Relaxed point defects in Sb3AsS6 (Pmc21)

Each is one defect in a periodic cell, named by the atoms that it adds and removes. Nearby atoms may have rearranged, and its site needn't be the most stable one. Unless it was free, the lattice is the bulk crystal's, which may come from another functional.

Fe in place of one Sb atom (As6FeS36Sb17, charge -1, atomic moments summing to 3.7 μB), loosely relaxed in r2SCAN+rVV10:
60
Lattice="0 -11.0605 0 -11.2973 0 0 0 0 -11.5285" pbc="T T T"
Sb -11.293 -10.171 -11.519
S -0.013 -4.289 -11.426
S -7.544 -4.233 -11.41
S -3.778 -4.244 -11.416
S -5.636 -8.93 -10.471
S -9.398 -8.905 -10.45
S -1.876 -8.904 -10.431
Sb -9.411 -2.484 -10.244
Sb -5.653 -2.505 -10.248
Sb -1.887 -2.488 -10.245
S -7.54 -0.722 -9.609
S -3.763 -0.725 -9.59
S -0.008 -0.709 -9.561
S -5.636 -6.109 -8.66
S -9.573 -6.273 -8.503
S -1.701 -6.271 -8.513
Sb -7.617 -7.901 -7.892
Sb -3.626 -7.936 -7.871
S -7.619 -3.533 -7.654
S -3.649 -3.551 -7.621
S -11.29 -3.49 -7.623
Fe -11.271 -7.661 -7.416
S -9.568 -9.4 -6.798
S -1.715 -9.378 -6.788
As -9.414 -4.751 -6.804
As -5.602 -4.837 -6.842
As -1.828 -4.783 -6.783
S -5.63 -9.679 -6.746
Sb -7.562 -0.875 -5.83
Sb -3.753 -0.84 -5.791
S -7.491 -6.806 -5.681
S -3.806 -6.792 -5.679
Sb -0.024 -0.866 -5.747
S -0.001 -6.733 -5.3
S -5.662 -2.173 -4.826
S -9.451 -2.156 -4.696
S -1.883 -2.161 -4.675
Sb -5.639 -8.673 -4.508
Sb -9.428 -8.48 -4.499
Sb -1.807 -8.432 -4.478
S -7.555 -10.391 -3.86
S -3.754 -10.376 -3.829
S -0.001 -10.278 -3.811
S -9.413 -4.984 -2.803
S -5.674 -4.981 -2.826
S -1.921 -4.988 -2.804
Sb -7.554 -3.165 -2.112
Sb -3.788 -3.172 -2.113
Sb -0.017 -3.18 -2.108
S -7.549 -7.597 -1.806
S -3.81 -7.598 -1.811
S -0.034 -7.589 -1.737
As -9.448 -6.316 -0.957
As -5.681 -6.347 -0.995
As -1.926 -6.309 -0.952
S -9.442 -1.481 -0.995
S -5.655 -1.481 -0.979
S -1.885 -1.486 -0.994
Sb -3.736 -10.163 -0.026
Sb -7.533 -10.147 -0.045

Fe in place of one Sb atom (As6FeS36Sb17, charge +1, atomic moments summing to 3.6 μB), loosely relaxed in r2SCAN+rVV10:
60
Lattice="0 -11.0605 0 -11.2973 0 0 0 0 -11.5285" pbc="T T T"
Sb -3.747 -10.117 -11.473
S -7.543 -4.253 -11.408
S -11.286 -4.215 -11.385
S -3.778 -4.196 -11.393
S -9.405 -8.799 -10.554
S -5.636 -8.835 -10.415
S -1.855 -8.835 -10.415
Sb -9.454 -2.398 -10.263
Sb -5.671 -2.441 -10.259
Sb -1.897 -2.473 -10.247
S -0.014 -0.661 -9.614
S -7.524 -0.641 -9.579
S -3.771 -0.695 -9.526
S -5.744 -6.157 -8.47
S -9.389 -6.101 -8.486
S -1.844 -6.066 -8.436
Sb -7.555 -7.98 -7.89
Sb -3.746 -7.965 -7.858
Sb -11.253 -7.963 -7.846
S -7.455 -3.42 -7.598
S -10.956 -3.336 -7.597
S -3.939 -3.614 -7.403
S -9.425 -9.835 -7.054
S -5.572 -9.567 -6.706
S -1.891 -9.598 -6.742
As -5.792 -4.766 -6.665
As -9.337 -4.599 -6.712
As -2.278 -5.003 -6.505
Sb -11.229 -1.121 -6.003
Sb -7.514 -0.912 -5.835
S -3.675 -6.726 -5.653
Sb -3.732 -0.818 -5.692
S -11.003 -7.172 -5.469
S -7.809 -7.228 -5.49
Fe -9.434 -8.855 -5.027
S -9.364 -2.13 -4.689
S -1.8 -2.114 -4.676
S -5.689 -2.048 -4.609
Sb -1.712 -8.65 -4.426
Sb -5.81 -8.632 -4.396
S -10.973 -10.176 -4.029
S -7.796 -10.173 -3.939
S -3.741 -10.367 -3.739
S -9.437 -4.95 -2.861
S -5.649 -4.936 -2.82
S -1.901 -4.94 -2.802
Sb -7.549 -3.153 -2.075
Sb -0.016 -3.154 -2.084
Sb -3.782 -3.142 -2.094
S -7.51 -7.555 -1.836
S -3.783 -7.569 -1.787
S -0.085 -7.565 -1.82
As -9.431 -6.286 -1.035
As -5.685 -6.289 -0.983
As -1.918 -6.322 -0.976
S -9.415 -1.382 -1.008
S -5.668 -1.429 -0.981
S -1.895 -1.447 -0.959
Sb -11.293 -10.097 -0.056
Sb -7.51 -10.126 -0.022

Fe in place of one Sb atom (As6FeS36Sb17, charge +3, atomic moments summing to 2 μB), loosely relaxed in r2SCAN+rVV10:
60
Lattice="0 -11.0605 0 -11.2973 0 0 0 0 -11.5285" pbc="T T T"
Sb -3.617 -10.262 -11.499
Sb -11.159 -10.12 -11.453
S -11.229 -4.228 -11.419
S -3.692 -4.218 -11.372
S -5.457 -8.818 -10.541
S -1.774 -8.963 -10.369
S -9.278 -8.793 -10.421
Sb -1.778 -2.624 -10.32
Sb -5.478 -2.45 -10.239
Sb -9.276 -2.303 -10.233
S -7.41 -0.614 -9.562
S -3.702 -0.751 -9.511
S -11.124 -0.734 -9.54
S -5.805 -6.084 -8.561
S -1.639 -6.308 -8.317
S -9.836 -6.305 -8.205
Sb -3.909 -7.902 -7.971
Sb -7.812 -7.891 -7.842
S -3.662 -3.655 -7.603
S -7.998 -3.453 -7.583
S -0.13 -3.426 -7.573
Fe -0.209 -7.694 -7.262
S -1.774 -9.215 -6.866
S -5.63 -9.581 -6.839
S -9.866 -9.305 -6.834
As -5.396 -5.016 -6.621
As -1.871 -4.693 -6.634
As -9.634 -4.585 -6.589
Sb -7.691 -1.124 -6.131
Sb -3.813 -0.953 -5.944
S -3.964 -6.645 -5.773
Sb -0.154 -0.999 -5.848
S -7.624 -6.892 -5.546
S -0.323 -6.909 -5.296
S -5.744 -2.111 -4.908
S -1.989 -2.264 -4.736
S -9.533 -2.09 -4.704
Sb -5.831 -8.591 -4.57
Sb -9.428 -8.601 -4.45
Sb -1.918 -8.859 -4.3
S -7.65 -10.357 -4.042
S -3.792 -10.478 -3.922
S -0.113 -10.438 -3.745
S -5.547 -4.972 -2.931
S -1.782 -4.952 -2.865
S -9.397 -4.922 -2.855
S -3.005 -7.968 -2.22
Sb -7.502 -3.105 -2.205
Sb -11.251 -3.172 -2.124
Sb -3.685 -3.155 -2.076
S -11.1 -7.621 -1.818
S -7.608 -7.517 -1.825
As -1.671 -6.447 -1.144
S -9.246 -1.475 -1.059
As -9.401 -6.265 -0.986
As -5.935 -6.081 -1.023
S -5.599 -1.499 -0.989
S -1.793 -1.449 -0.962
S -7.307 -4.443 -0.069
Sb -7.408 -10.068 0.001

Fe in place of one Sb atom (As6FeS36Sb17, charge -3, atomic moments summing to 3.7 μB), loosely relaxed in r2SCAN+rVV10:
60
Lattice="0 -11.0605 0 -11.2973 0 0 0 0 -11.5285" pbc="T T T"
Sb -11.273 -10.161 -11.488
Sb -3.751 -10.245 -11.52
S -0.009 -4.353 -11.462
S -3.757 -4.254 -11.432
S -7.541 -4.201 -11.39
S -5.638 -8.993 -10.427
S -9.347 -8.949 -10.411
S -1.899 -8.928 -10.417
Sb -9.396 -2.481 -10.259
Sb -1.907 -2.485 -10.248
Sb -5.658 -2.619 -10.124
S -7.524 -0.769 -9.531
S -3.748 -0.754 -9.519
S -0.013 -0.696 -9.527
S -5.672 -6.068 -8.794
S -9.585 -6.32 -8.455
S -1.662 -6.328 -8.443
Sb -3.625 -7.895 -7.782
Sb -7.55 -7.79 -7.847
S -8.056 -3.406 -7.741
S -3.23 -3.423 -7.742
As -5.684 -4.138 -7.563
S -11.275 -3.547 -7.587
Fe -11.251 -7.838 -7.449
S -9.516 -9.474 -6.78
S -5.63 -9.725 -6.726
S -1.759 -9.455 -6.728
As -9.511 -4.765 -6.744
As -1.753 -4.75 -6.743
Sb -7.565 -0.848 -5.809
Sb -3.743 -0.836 -5.793
Sb -11.293 -0.851 -5.694
S -3.808 -6.854 -5.576
S -7.46 -6.842 -5.592
S -0.018 -6.861 -5.293
S -5.659 -2.252 -4.934
S -9.437 -2.183 -4.661
S -1.857 -2.189 -4.675
Sb -5.646 -8.691 -4.494
Sb -9.439 -8.474 -4.5
Sb -1.865 -8.442 -4.422
S -7.543 -10.435 -3.825
S -3.76 -10.442 -3.798
S -0.008 -10.317 -3.78
S -9.403 -5.005 -2.803
S -1.929 -5.011 -2.834
S -5.688 -4.927 -2.8
Sb -0.021 -3.284 -2.154
Sb -7.504 -3.038 -2.071
Sb -3.825 -3.036 -2.085
S -7.529 -7.615 -1.802
S -3.84 -7.58 -1.792
S -0.005 -7.629 -1.69
S -5.639 -1.386 -1.184
As -9.48 -6.327 -0.959
As -5.714 -6.325 -1.003
As -1.974 -6.267 -0.963
S -9.468 -1.444 -1.024
S -1.869 -1.444 -1.022
Sb -7.505 -10.233 -0.017

Fe in place of one Sb atom (As6FeS36Sb17, charge -2, atomic moments summing to 3.1 μB), loosely relaxed in r2SCAN+rVV10:
60
Lattice="0 -11.0605 0 -11.2973 0 0 0 0 -11.5285" pbc="T T T"
Sb -3.775 -10.133 -11.465
S -3.791 -4.114 -11.353
S -11.26 -4.23 -11.305
S -7.596 -4.185 -11.32
S -9.433 -8.745 -10.663
S -5.647 -8.873 -10.406
S -1.924 -8.866 -10.389
Sb -5.656 -2.525 -10.194
Sb -1.795 -2.488 -10.205
Sb -9.378 -2.413 -10.188
S -3.764 -0.721 -9.58
S -7.522 -0.64 -9.534
S -0.034 -0.62 -9.528
S -5.612 -6.025 -8.568
S -9.409 -6.123 -8.511
S -1.782 -6.077 -8.52
Sb -3.695 -7.872 -7.906
Sb -11.209 -7.991 -7.848
Sb -7.555 -7.977 -7.826
S -0.009 -3.396 -7.584
S -7.78 -3.343 -7.583
S -3.588 -3.476 -7.439
S -9.365 -9.631 -6.911
S -5.591 -9.628 -6.778
As -9.385 -4.621 -6.754
S -1.939 -9.562 -6.747
As -5.304 -4.925 -6.651
As -1.748 -4.71 -6.713
Sb -7.584 -0.865 -5.81
S -3.853 -6.589 -5.744
Sb -0.014 -0.803 -5.731
S -11.15 -6.993 -5.556
S -7.596 -6.935 -5.574
Sb -3.791 -0.8 -5.609
Fe -9.345 -8.499 -4.73
S -5.739 -2.117 -4.644
S -1.818 -2.096 -4.585
S -9.461 -2.024 -4.615
Sb -5.763 -8.637 -4.464
Sb -1.706 -8.538 -4.413
S -7.676 -10.197 -3.887
S -11.166 -10.143 -3.853
S -3.78 -10.374 -3.66
S -9.373 -5.101 -3.028
S -5.66 -4.867 -2.749
S -1.937 -4.92 -2.729
As -9.322 -7.243 -2.455
Sb -3.775 -3.073 -2.068
Sb -7.559 -3.157 -2.008
Sb -0.033 -3.236 -1.991
S -7.022 -7.784 -1.93
S -0.587 -7.811 -1.876
S -3.839 -7.514 -1.772
S -1.807 -1.489 -0.98
As -2.002 -6.386 -0.92
As -5.619 -6.305 -0.942
S -5.723 -1.48 -0.946
S -9.436 -1.343 -0.92
Sb -7.546 -10.176 -0.002
Sb -0.009 -10.15 -0.017

Fe in place of one Sb atom (As6FeS36Sb17, atomic moments summing to 4.5 μB), relaxed in r2SCAN+rVV10:
60
Lattice="0 -11.0605 0 -11.2973 0 0 0 0 -11.5285" pbc="T T T"
Sb -11.281 -10.153 -11.51
S -7.534 -4.253 -11.416
S -3.773 -4.257 -11.419
S -0.005 -4.3 -11.427
S -5.628 -8.914 -10.467
S -9.387 -8.891 -10.435
S -1.867 -8.895 -10.416
Sb -9.403 -2.473 -10.254
Sb -5.644 -2.506 -10.257
Sb -1.879 -2.481 -10.256
S -11.295 -0.71 -9.559
S -7.533 -0.723 -9.604
S -3.757 -0.729 -9.59
S -5.644 -6.105 -8.65
S -9.611 -6.267 -8.457
S -1.669 -6.257 -8.459
Sb -7.624 -7.901 -7.894
Sb -3.671 -7.903 -7.893
S -3.661 -3.557 -7.605
S -11.286 -3.471 -7.592
S -7.634 -3.545 -7.631
Fe -0.001 -7.642 -7.324
S -5.633 -9.641 -6.774
S -9.607 -9.372 -6.824
S -1.705 -9.365 -6.822
As -5.612 -4.871 -6.798
As -9.427 -4.728 -6.742
As -1.842 -4.745 -6.733
Sb -7.567 -0.902 -5.866
Sb -3.747 -0.876 -5.838
Sb -0.017 -0.922 -5.78
S -7.496 -6.809 -5.67
S -3.813 -6.78 -5.682
S -0.005 -6.687 -5.326
S -5.661 -2.132 -4.814
S -9.441 -2.158 -4.698
S -1.884 -2.166 -4.69
Sb -5.657 -8.596 -4.541
Sb -9.425 -8.541 -4.476
Sb -1.867 -8.545 -4.464
S -7.572 -10.368 -3.905
S -3.731 -10.361 -3.876
S -0.009 -10.311 -3.826
S -5.661 -4.987 -2.852
S -9.414 -4.993 -2.813
S -1.908 -4.993 -2.809
Sb -7.552 -3.173 -2.106
Sb -3.775 -3.182 -2.109
Sb -0.012 -3.193 -2.103
S -7.551 -7.61 -1.821
S -3.788 -7.613 -1.813
S -0.024 -7.6 -1.733
As -9.438 -6.318 -0.964
As -5.67 -6.343 -1.025
As -1.908 -6.318 -0.959
S -9.426 -1.482 -1.002
S -5.653 -1.487 -0.984
S -1.88 -1.486 -0.999
Sb -7.526 -10.141 -0.033
Sb -3.728 -10.149 -0.017

Fe in place of one Sb atom (As6FeS36Sb17, charge +2, atomic moments summing to 2.7 μB), loosely relaxed in r2SCAN+rVV10:
60
Lattice="0 -11.0605 0 -11.2973 0 0 0 0 -11.5285" pbc="T T T"
Sb -11.165 -10.127 -11.493
S -11.223 -4.214 -11.402
S -3.715 -4.222 -11.364
S -5.486 -8.819 -10.545
S -1.776 -8.984 -10.39
S -9.3 -8.81 -10.441
Sb -1.799 -2.592 -10.313
Sb -5.495 -2.423 -10.236
Sb -9.308 -2.334 -10.247
S -11.141 -0.737 -9.56
S -7.437 -0.61 -9.571
S -3.71 -0.744 -9.543
S -5.764 -6.102 -8.573
S -1.606 -6.317 -8.361
S -9.768 -6.297 -8.26
Sb -3.798 -7.953 -7.942
Sb -7.727 -7.871 -7.846
S -3.634 -3.672 -7.609
S -7.955 -3.435 -7.603
S -0.105 -3.438 -7.577
Fe -0.133 -7.694 -7.314
S -1.728 -9.231 -6.871
S -5.606 -9.593 -6.817
S -9.826 -9.309 -6.849
As -1.828 -4.733 -6.66
As -5.357 -5.027 -6.641
As -9.592 -4.59 -6.617
Sb -7.687 -1.145 -6.128
Sb -3.798 -0.903 -5.897
S -3.924 -6.667 -5.774
Sb -0.141 -0.947 -5.796
S -7.592 -6.889 -5.562
S -0.157 -6.794 -5.398
S -5.739 -2.119 -4.912
S -1.971 -2.243 -4.714
S -9.524 -2.107 -4.698
Sb -9.478 -8.594 -4.464
Sb -5.837 -8.608 -4.544
Sb -1.981 -8.721 -4.247
S -7.672 -10.345 -4.041
S -3.796 -10.463 -3.876
S -0.122 -10.395 -3.756
S -9.428 -4.95 -2.86
S -5.565 -4.989 -2.923
S -1.823 -4.992 -2.809
Sb -7.511 -3.121 -2.195
Sb -11.28 -3.199 -2.119
Sb -3.688 -3.19 -2.076
S -3.207 -7.909 -2.006
S -11.174 -7.646 -1.817
S -7.628 -7.531 -1.838
S -9.266 -1.485 -1.066
As -1.747 -6.476 -1.041
As -9.444 -6.293 -1
As -5.953 -6.105 -1.016
S -5.625 -1.51 -1.003
S -1.812 -1.458 -0.977
S -7.345 -4.464 -0.068
Sb -3.636 -10.197 -0.038
Sb -7.419 -10.081 -0.015
